Relaxed structures: Fm-3m SrCl2(111) on I-42d AgGaSe2(110)

7 cells of SrCl2(111) on 3 of AgGaSe2(110), with [1-21] along [1-10]; the film is strained by −0.8% and −4.6% in the plane and +3.8% along its normal. The learned potential PET-MAD placed the film on the substrate, for up to three pairs of terminations. DFT then relaxed up to 6 Å on each side of the interface, with the rest of the substrate held and the rest of the film rigid, and the same atoms of each slab alone.

The interface (33 Ag, 70 Cl, 33 Ga, 66 Se and 35 Sr atoms), relaxed in r2SCAN+rVV10:
237
Lattice="5.17 6.6954 0 -15.5914 6.6954 0 0 0 56" pbc="T T F"
Se -10.952 6.03 6.51
Se -4.032 6.029 6.51
Se 2.889 6.029 6.51
Se 0 2.494 7.172
Se -8.671 9.19 7.172
Se -1.75 9.19 7.172
Ag -4.598 3.78 7.617
Ag 2.323 3.78 7.617
Ga -9.143 6.889 7.628
Ga -2.223 6.889 7.628
Ga 4.698 6.889 7.628
Ag -6.348 10.475 7.617
Ag -11.84 6.541 8.927
Ag -4.92 6.541 8.927
Ag 2.001 6.541 8.927
Se -7.571 5.835 9.076
Se -0.65 5.835 9.076
Se -9.321 12.53 9.076
Ga -7.823 3.424 9.185
Ga -0.903 3.424 9.185
Ga -9.574 10.119 9.185
Se -3.149 2.532 9.374
Se -11.82 9.227 9.374
Se -4.899 9.227 9.374
Se 0.273 2.64 11.17
Se -8.398 9.336 11.17
Se -1.478 9.336 11.17
Ag -0.018 0.014 11.315
Ga -4.343 3.336 11.305
Ag -8.689 6.709 11.315
Ag -1.768 6.709 11.315
Ga -13.014 10.031 11.305
Ga -6.093 10.031 11.305
Se -11.147 5.754 11.397
Se -4.227 5.754 11.397
Se 2.694 5.754 11.397
Se -3.331 2.408 13.285
Se -12.002 9.103 13.285
Se -5.082 9.103 13.285
Ag -7.796 3.348 13.415
Ag -0.875 3.348 13.415
Ga -12.131 6.695 13.415
Ga -5.211 6.695 13.415
Ga 1.71 6.695 13.415
Ag -9.546 10.043 13.415
Se -7.508 5.961 13.545
Se -0.587 5.961 13.545
Se -9.258 12.657 13.545
Se -10.968 5.961 15.4
Se -4.047 5.961 15.4
Se 2.873 5.961 15.4
Ga 0 0 15.53
Ag -4.335 3.348 15.53
Ag 2.585 3.348 15.53
Ga -8.671 6.695 15.53
Ga -1.75 6.695 15.53
Ag -6.086 10.043 15.53
Se 0.129 2.408 15.66
Se -8.542 9.103 15.66
Se -1.621 9.103 15.66
Se -7.666 5.755 17.515
Se -0.746 5.755 17.515
Se -9.417 12.451 17.515
Ga -7.796 3.348 17.645
Ga -0.875 3.348 17.645
Ag -12.131 6.695 17.645
Ag -5.211 6.695 17.645
Ag 1.71 6.695 17.645
Ga -9.546 10.043 17.645
Se -3.172 2.614 17.775
Se -11.843 9.309 17.775
Se -4.923 9.309 17.775
Se 0.288 2.614 19.63
Se -8.383 9.309 19.63
Se -1.462 9.309 19.63
Ag 0 0 19.76
Ga -4.335 3.348 19.76
Ga 2.585 3.348 19.76
Ag -8.671 6.695 19.76
Ag -1.75 6.695 19.76
Ga -6.086 10.043 19.76
Se -11.127 5.755 19.89
Se -4.206 5.755 19.89
Se 2.714 5.755 19.89
Se -3.331 2.408 21.744
Se -12.002 9.103 21.744
Se -5.082 9.103 21.744
Ag -7.796 3.348 21.874
Ag -0.875 3.348 21.874
Ga -12.131 6.695 21.874
Ga -5.211 6.695 21.874
Ga 1.71 6.695 21.874
Ag -9.546 10.043 21.874
Se -7.508 5.961 22.005
Se -0.587 5.961 22.005
Se -9.258 12.657 22.005
Se 2.885 5.952 23.848
Ag -4.478 3.33 23.931
Ag 2.425 3.378 23.867
Se -4.057 5.944 23.86
Se -10.992 5.964 23.899
Ga -8.683 6.665 23.995
Ga -1.749 6.67 23.998
Ag -6.112 10.035 24
Ga -10.402 13.373 23.993
Se 0.04 2.379 24.12
Se -8.572 9.081 24.147
Se -1.739 9.086 24.165
Se -0.636 5.731 25.914
Se -7.633 5.735 25.976
Se -9.338 12.451 25.954
Ga -0.911 3.333 26.134
Se -11.969 9.321 26.092
Ga -9.685 10.064 26.07
Se -3.229 2.636 26.17
Ag -5.077 6.598 26.183
Ag 1.897 6.705 26.151
Ga -2.685 10.019 26.211
Ag -11.955 6.675 26.305
Se -5.009 9.285 26.314
Ag -2.382 6.571 27.597
Ag 4.564 6.748 27.668
Ag -9.25 6.784 27.689
Ga -4.535 3.419 28.011
Ga 2.412 3.499 27.988
Ga -6.349 10.305 28.006
Se 0.156 2.576 28.132
Se -1.548 9.092 28.111
Se -8.578 9.358 28.109
Se 2.352 5.774 28.527
Se -4.545 5.681 28.555
Se -11.367 5.83 28.748
Cl -11.865 9.088 29.651
Cl -3.581 2.39 30.029
Cl -5.955 9.416 30.252
Cl -10.034 12.734 30.414
Cl -7.245 4.929 30.61
Cl -2.565 6.89 30.913
Cl 0.97 3.976 31.176
Sr -9.13 10.167 31.24
Sr -9.843 5.144 31.621
Sr 2.83 6.068 31.629
Sr -5.395 6.93 31.607
Sr -1.742 4.304 31.682
Sr -1.051 9.139 31.69
Sr -13.675 8.111 31.751
Cl -8.381 7.62 32.348
Cl -12.538 5.508 32.572
Cl -0.93 1.666 32.709
Cl -4.415 4.46 32.78
Cl 0.243 6.794 32.753
Cl -3.812 9.361 32.812
Cl -11.628 10.227 32.756
Cl -5.473 7.144 34.629
Cl -1.611 4.39 34.675
Cl -9.794 5.362 34.666
Cl -13.564 8.147 34.683
Cl -9.001 10.091 34.734
Cl 2.817 6.185 34.766
Cl -0.98 9.146 34.775
Sr -0.667 1.782 35.795
Sr -4.383 4.651 35.795
Sr -12.542 5.608 35.795
Sr 0.06 6.564 35.795
Sr -8.099 7.521 35.795
Sr -3.656 9.434 35.795
Sr -11.815 10.39 35.795
Cl -3.402 2.081 36.872
Cl 1.041 3.994 36.872
Cl -7.118 4.95 36.872
Cl -2.675 6.863 36.872
Cl -10.834 7.82 36.872
Cl -6.391 9.733 36.872
Cl -10.107 12.602 36.872
Cl -0.652 1.801 38.889
Cl -4.368 4.67 38.889
Cl -12.527 5.627 38.889
Cl 0.075 6.583 38.889
Cl -8.084 7.54 38.889
Cl -3.641 9.453 38.889
Cl -11.8 10.409 38.889
Sr -3.386 2.101 39.967
Sr 1.057 4.014 39.967
Sr -7.102 4.97 39.967
Sr -2.659 6.883 39.967
Sr -10.819 7.84 39.967
Sr -6.376 9.753 39.967
Sr -10.092 12.622 39.967
Cl -1.678 4.312 41.044
Cl -9.838 5.269 41.044
Cl 2.765 6.225 41.044
Cl -5.394 7.182 41.044
Cl -13.554 8.139 41.044
Cl -0.951 9.095 41.044
Cl -9.111 10.052 41.044
Cl -3.372 2.12 43.062
Cl 1.071 4.033 43.062
Cl -7.088 4.989 43.062
Cl -2.645 6.902 43.062
Cl -10.804 7.859 43.062
Cl -6.361 9.772 43.062
Cl -10.077 12.641 43.062
Sr -1.663 4.332 44.14
Sr -9.822 5.289 44.14
Sr 2.78 6.245 44.14
Sr -5.379 7.202 44.14
Sr -13.538 8.158 44.14
Sr -0.936 9.115 44.14
Sr -9.095 10.071 44.14
Cl -0.677 1.769 45.217
Cl -4.393 4.639 45.217
Cl -12.553 5.595 45.217
Cl 0.049 6.552 45.217
Cl -8.11 7.508 45.217
Cl -3.667 9.421 45.217
Cl -11.826 10.378 45.217
Cl -1.618 4.383 47.212
Cl -9.778 5.34 47.212
Cl 2.825 6.296 47.212
Cl -5.335 7.253 47.212
Cl -13.494 8.209 47.212
Cl -0.891 9.165 47.212
Cl -9.051 10.122 47.212
Sr -0.635 1.815 48.292
Sr -4.351 4.685 48.292
Sr -12.51 5.641 48.292
Sr 0.092 6.598 48.292
Sr -8.067 7.554 48.292
Sr -3.624 9.467 48.292
Sr -11.783 10.424 48.292
Cl -3.353 2.136 49.479
Cl 1.09 4.049 49.479
Cl -7.069 5.005 49.479
Cl -2.626 6.918 49.479
Cl -10.785 7.875 49.479
Cl -6.342 9.788 49.479
Cl -10.058 12.657 49.479

The strained slab of Fm-3m SrCl2(111) alone (70 Cl and 35 Sr atoms), relaxed in r2SCAN+rVV10:
105
Lattice="5.17 6.6954 0 -15.5914 6.6954 0 0 0 33.6" pbc="T T F"
Cl -3.416 2.073 7.29
Cl 1.027 3.986 7.29
Cl -7.132 4.942 7.29
Cl -2.689 6.855 7.29
Cl -10.848 7.811 7.29
Cl -6.405 9.725 7.29
Cl -10.121 12.594 7.29
Sr -1.695 4.303 8.476
Sr -9.854 5.26 8.476
Sr 2.748 6.216 8.476
Sr -5.411 7.173 8.476
Sr -13.57 8.129 8.476
Sr -0.968 9.086 8.476
Sr -9.127 10.042 8.476
Cl -0.711 1.735 9.555
Cl -4.427 4.605 9.555
Cl -12.586 5.561 9.555
Cl 0.016 6.518 9.555
Cl -8.143 7.474 9.555
Cl -3.7 9.387 9.555
Cl -11.859 10.344 9.555
Cl -1.66 4.349 11.548
Cl -9.819 5.305 11.548
Cl 2.783 6.262 11.548
Cl -5.376 7.218 11.548
Cl -13.535 8.175 11.548
Cl -0.933 9.131 11.548
Cl -9.092 10.088 11.548
Sr -0.67 1.788 12.626
Sr -4.386 4.658 12.626
Sr -12.545 5.614 12.626
Sr 0.057 6.571 12.626
Sr -8.102 7.527 12.626
Sr -3.659 9.44 12.626
Sr -11.819 10.397 12.626
Cl -3.405 2.087 13.703
Cl 1.038 4 13.703
Cl -7.122 4.957 13.703
Cl -2.678 6.87 13.703
Cl -10.838 7.826 13.703
Cl -6.394 9.739 13.703
Cl -10.111 12.609 13.703
Cl -0.655 1.807 15.72
Cl -4.372 4.677 15.72
Cl -12.531 5.633 15.72
Cl 0.072 6.59 15.72
Cl -8.088 7.546 15.72
Cl -3.645 9.459 15.72
Cl -11.804 10.416 15.72
Sr -3.39 2.107 16.798
Sr 1.053 4.02 16.798
Sr -7.106 4.977 16.798
Sr -2.663 6.89 16.798
Sr -10.822 7.846 16.798
Sr -6.379 9.759 16.798
Sr -10.095 12.628 16.798
Cl -1.682 4.319 17.875
Cl -9.841 5.276 17.875
Cl 2.761 6.232 17.875
Cl -5.398 7.189 17.875
Cl -13.557 8.145 17.875
Cl -0.955 9.101 17.875
Cl -9.114 10.058 17.875
Cl -3.375 2.126 19.893
Cl 1.068 4.039 19.893
Cl -7.091 4.996 19.893
Cl -2.648 6.909 19.893
Cl -10.807 7.865 19.893
Cl -6.364 9.778 19.893
Cl -10.08 12.648 19.893
Sr -1.667 4.339 20.971
Sr -9.826 5.295 20.971
Sr 2.776 6.252 20.971
Sr -5.383 7.208 20.971
Sr -13.542 8.165 20.971
Sr -0.94 9.121 20.971
Sr -9.099 10.078 20.971
Cl -0.681 1.776 22.047
Cl -4.397 4.645 22.047
Cl -12.556 5.602 22.047
Cl 0.046 6.558 22.047
Cl -8.113 7.515 22.047
Cl -3.67 9.428 22.047
Cl -11.829 10.384 22.047
Cl -1.622 4.389 24.044
Cl -9.781 5.346 24.044
Cl 2.821 6.303 24.044
Cl -5.338 7.259 24.044
Cl -13.497 8.216 24.044
Cl -0.895 9.172 24.044
Cl -9.054 10.129 24.044
Sr -0.638 1.822 25.123
Sr -4.354 4.691 25.123
Sr -12.514 5.648 25.123
Sr 0.089 6.604 25.123
Sr -8.071 7.561 25.123
Sr -3.627 9.474 25.123
Sr -11.787 10.43 25.123
Cl -3.357 2.142 26.31
Cl 1.086 4.055 26.31
Cl -7.073 5.012 26.31
Cl -2.63 6.925 26.31
Cl -10.789 7.881 26.31
Cl -6.346 9.794 26.31
Cl -10.062 12.664 26.31
